Relaxed structures from a DFT study of Cu(hfac)(vtms) adsorbed on Al-terminated θ-CuAl2(001) precovered with 5.5 CH3 per nm²

They can include metastable forms and reference structures, such as a clean host or a free molecule. Learned potentials proposed many of the starting structures, and made any amorphous part.

A slab (Al80C10Cu30H30), relaxed in rev-vdW-DF2 with the first 60 atoms held:
150
Lattice="13.5152 0 0 0 13.5152 0 0 0 27.5" pbc="T T F"
Al 2.275 0.068 6
Al 5.474 0.428 6
Al 13.447 2.275 6
Al 3.131 2.635 6
Al 7.681 2.771 6
Al 10.88 3.131 6
Al 5.338 4.978 6
Al 8.537 5.338 6
Al 13.087 5.474 6
Al 2.771 5.834 6
Al 10.744 7.681 6
Al 0.428 8.041 6
Al 4.978 8.177 6
Al 8.177 8.537 6
Al 2.635 10.384 6
Al 5.834 10.744 6
Al 10.384 10.88 6
Al 0.068 11.24 6
Al 8.041 13.087 6
Al 11.24 13.447 6
Cu 0 0 7.218
Cu 9.461 1.352 7.218
Cu 5.406 2.703 7.218
Cu 1.352 4.055 7.218
Cu 10.812 5.406 7.218
Cu 6.758 6.758 7.218
Cu 2.703 8.109 7.218
Cu 12.164 9.461 7.218
Cu 8.109 10.812 7.218
Cu 4.055 12.164 7.218
Al 3.987 0.924 8.435
Al 7.186 1.284 8.435
Al 11.736 1.419 8.435
Al 1.419 1.779 8.435
Al 9.393 3.627 8.435
Al 12.591 3.987 8.435
Al 3.627 4.122 8.435
Al 6.826 4.482 8.435
Al 1.284 6.33 8.435
Al 4.482 6.69 8.435
Al 9.033 6.826 8.435
Al 12.232 7.186 8.435
Al 6.69 9.033 8.435
Al 9.889 9.393 8.435
Al 0.924 9.529 8.435
Al 4.122 9.889 8.435
Al 12.096 11.736 8.435
Al 1.779 12.096 8.435
Al 6.33 12.232 8.435
Al 9.529 12.591 8.435
Cu 0 0 9.653
Cu 9.461 1.352 9.653
Cu 5.406 2.703 9.653
Cu 1.352 4.055 9.653
Cu 10.812 5.406 9.653
Cu 6.758 6.758 9.653
Cu 2.703 8.109 9.653
Cu 12.164 9.461 9.653
Cu 8.109 10.812 9.653
Cu 4.055 12.164 9.653
Al 4.973 8.259 10.742
Al 5.443 0.399 10.822
Al 3.102 2.52 10.842
Al 7.696 2.763 10.812
Al 10.945 3.089 10.761
Al 5.303 4.984 10.776
Al 8.541 5.301 10.784
Al 13.103 5.505 10.847
Al 2.727 5.841 10.818
Al 10.767 7.687 10.817
Al 0.403 8.006 10.835
Al 8.178 8.545 10.806
Al 10.396 10.984 10.846
Al 0.064 11.266 10.831
Al 8.031 13.08 10.784
Al 13.504 2.235 10.858
Al 2.658 10.399 10.87
Al 5.813 10.803 10.876
Al 2.256 0.01 11.039
Al 11.27 13.469 11.025
Cu 9.487 1.33 12.142
Cu 5.421 2.668 12.095
Cu 1.364 4.062 12.104
Cu 10.829 5.459 12.116
Cu 6.755 6.747 12.089
Cu 2.676 8.079 12.1
Cu 12.141 9.462 12.104
Cu 8.037 10.835 12.123
Cu 4.04 12.127 12.235
Cu 13.509 0.006 12.27
Al 7.142 1.062 12.944
Al 12.478 3.859 12.929
Al 0.997 9.672 12.918
Al 3.72 4.168 12.973
Al 4.53 6.712 13.035
Al 6.422 9.056 12.974
Al 9.786 9.371 12.985
Al 9.403 3.633 13.072
Al 6.901 4.45 13.062
Al 8.973 6.837 13.056
Al 4.449 0.776 13.445
Al 9.129 12.668 13.364
Al 11.602 1.329 13.546
Al 0.901 2.016 13.494
Al 1.823 6.14 13.455
Al 11.677 7.402 13.472
Al 12.59 11.517 13.49
Al 3.852 9.831 13.556
Al 6.214 11.92 13.567
Al 1.872 12.231 13.56
C 9.322 12.461 15.332
C 4.437 1.266 15.381
C 1.243 2.437 15.415
C 1.52 6.151 15.416
C 11.935 7.339 15.44
C 12.329 11.116 15.431
C 11.446 1.396 15.543
H 4.694 2.334 15.465
C 3.463 9.425 15.486
H 2.252 2.845 15.565
H 11.354 10.647 15.624
H 8.944 11.474 15.639
C 6.111 11.662 15.553
C 1.934 12.389 15.553
H 0.528 3.231 15.682
H 0.596 5.632 15.705
H 3.981 8.48 15.726
H 2.39 9.269 15.672
H 13.106 10.385 15.704
H 10.341 12.579 15.701
H 11.92 6.308 15.823
H 1.501 7.165 15.836
H 12.861 7.824 15.775
H 8.702 13.232 15.816
H 5.228 0.691 15.885
H 3.497 1.089 15.911
H 10.394 1.394 15.86
H 11.899 2.341 15.878
H 2.365 5.611 15.872
H 11.089 7.882 15.891
H 6.473 10.674 15.878
H 5.075 11.774 15.898
H 2.942 12.589 15.938
H 1.257 13.168 15.926
H 1.599 11.432 15.976
H 11.966 0.581 16.068
H 1.096 1.601 16.11
H 12.441 11.986 16.094
H 6.716 12.428 16.058
H 3.821 10.188 16.187
